Relaxed structures: Fm-3m Pt(110) on Cmc21 Bi2SiO5(110)

4 cells of Pt(110) on 1 of Bi2SiO5(110), with [1-10] along [001]; the film is strained by +2.2% and −4.6% in the plane and +1.5% along its normal. The learned potential PET-MAD placed the film on the substrate, for up to three pairs of terminations. DFT then relaxed up to 6 Å on each side of the interface, with the rest of the substrate held and the rest of the film rigid, and the same atoms of each slab alone.

The interface (Bi16O40Pt36Si8), relaxed in r2SCAN+rVV10:
100
Lattice="5.3101 0 0 0 8.0458 0 0 0 46.08" pbc="T T F"
Bi 4.846 4.346 6.78
O 3.321 5.763 7.269
O 3.7 2.759 7.371
O 3.202 0.245 8.401
O 0.659 3.653 8.386
Si 3.053 6.719 8.548
Bi 5.043 1.538 8.573
O 1.515 6.429 9.112
O 4.144 6.163 9.672
Bi 2.441 3.776 9.895
Si 0.353 6.205 10.286
O 4.101 2.148 10.384
O 1.429 2.044 10.574
O 0.705 4.795 10.965
O 0.42 7.441 11.308
Bi 2.646 0.336 11.455
Bi 5.302 2.786 12.132
O 3.047 3.943 12.202
O 4.106 1.097 13.015
O 1.451 1.062 13.113
O 3.047 6.556 13.146
Si 2.939 4.976 13.431
Bi 0.021 7.507 13.767
O 1.522 4.688 14.229
O 4.177 4.599 14.474
Bi 2.676 1.78 14.936
Si 0.284 4.311 15.273
O 4.106 0.179 15.59
O 0.392 2.731 15.557
O 1.451 0.144 15.688
O 0.392 5.344 16.501
Bi 2.676 6.473 16.632
Bi 0.021 0.957 17.213
O 3.047 2.085 17.344
O 4.106 7.285 18.157
O 3.047 4.699 18.288
O 1.451 7.25 18.255
Si 2.939 3.119 18.572
Bi 0.021 5.65 18.909
O 1.522 2.83 19.371
O 4.177 2.742 19.616
Bi 2.676 7.968 20.078
Si 0.284 2.453 20.414
O 0.392 0.874 20.699
O 4.106 6.368 20.732
O 1.451 6.332 20.83
O 0.41 3.474 21.661
Bi 2.659 4.613 21.815
Bi 0.003 7.155 22.325
O 3.125 0.271 22.369
O 3.068 2.878 23.376
O 4.077 5.481 23.365
O 1.486 5.376 23.503
Si 2.924 1.297 23.575
O 1.434 1.018 24.208
Bi 5.26 3.897 24.187
O 4.096 0.903 24.688
Si 0.275 0.533 25.287
Bi 2.535 6.088 25.342
O 0.386 7.02 25.515
O 3.941 4.444 26.006
O 1.316 4.449 26.116
O 0.524 1.554 26.534
Bi 2.683 2.637 26.635
Pt 1.074 4.609 28.222
Pt 3.777 4.67 28.187
Pt 0.938 0.499 28.323
Pt 3.622 0.503 28.354
Pt 2.328 2.54 29.543
Pt 4.98 2.554 29.557
Pt 2.332 6.615 29.556
Pt 4.992 6.601 29.597
Pt 1.023 4.569 30.884
Pt 3.674 4.578 30.892
Pt 1.034 0.56 31.05
Pt 3.687 0.577 31.083
Pt 2.368 2.618 32.394
Pt 5.027 2.605 32.402
Pt 2.369 6.557 32.389
Pt 5.025 6.562 32.403
Pt 1.043 0.565 33.799
Pt 3.698 0.565 33.799
Pt 1.043 4.588 33.799
Pt 3.698 4.588 33.799
Pt 2.372 2.577 35.185
Pt 5.027 2.577 35.185
Pt 2.372 6.6 35.185
Pt 5.027 6.6 35.185
Pt 1.047 0.567 36.583
Pt 3.702 0.567 36.583
Pt 1.047 4.59 36.583
Pt 3.702 4.59 36.583
Pt 2.379 2.577 38.093
Pt 5.034 2.577 38.093
Pt 2.379 6.6 38.093
Pt 5.034 6.6 38.093
Pt 1.057 0.566 39.288
Pt 3.712 0.566 39.288
Pt 1.057 4.589 39.288
Pt 3.712 4.589 39.288

The strained slab of Fm-3m Pt(110) alone (Pt36), relaxed in r2SCAN+rVV10:
36
Lattice="5.3101 0 0 0 8.0458 0 0 0 24" pbc="T T F"
Pt 1.112 0.55 6.532
Pt 3.767 0.55 6.532
Pt 1.112 4.571 6.532
Pt 3.767 4.571 6.533
Pt 2.429 2.56 7.722
Pt 5.084 2.56 7.722
Pt 2.429 6.584 7.718
Pt 5.084 6.584 7.717
Pt 1.075 0.547 9.221
Pt 3.73 0.547 9.221
Pt 1.075 4.572 9.221
Pt 3.73 4.572 9.221
Pt 2.391 2.559 10.605
Pt 5.046 2.559 10.604
Pt 2.391 6.582 10.605
Pt 5.046 6.582 10.604
Pt 1.061 0.547 12.007
Pt 3.716 0.547 12.007
Pt 1.061 4.57 12.007
Pt 3.716 4.57 12.007
Pt 2.391 2.56 13.392
Pt 5.046 2.56 13.392
Pt 2.391 6.582 13.392
Pt 5.046 6.582 13.392
Pt 1.066 0.549 14.79
Pt 3.721 0.549 14.79
Pt 1.066 4.572 14.79
Pt 3.721 4.572 14.79
Pt 2.398 2.56 16.301
Pt 5.053 2.56 16.301
Pt 2.398 6.582 16.301
Pt 5.053 6.582 16.301
Pt 1.075 0.548 17.495
Pt 3.731 0.548 17.495
Pt 1.075 4.571 17.495
Pt 3.731 4.571 17.495
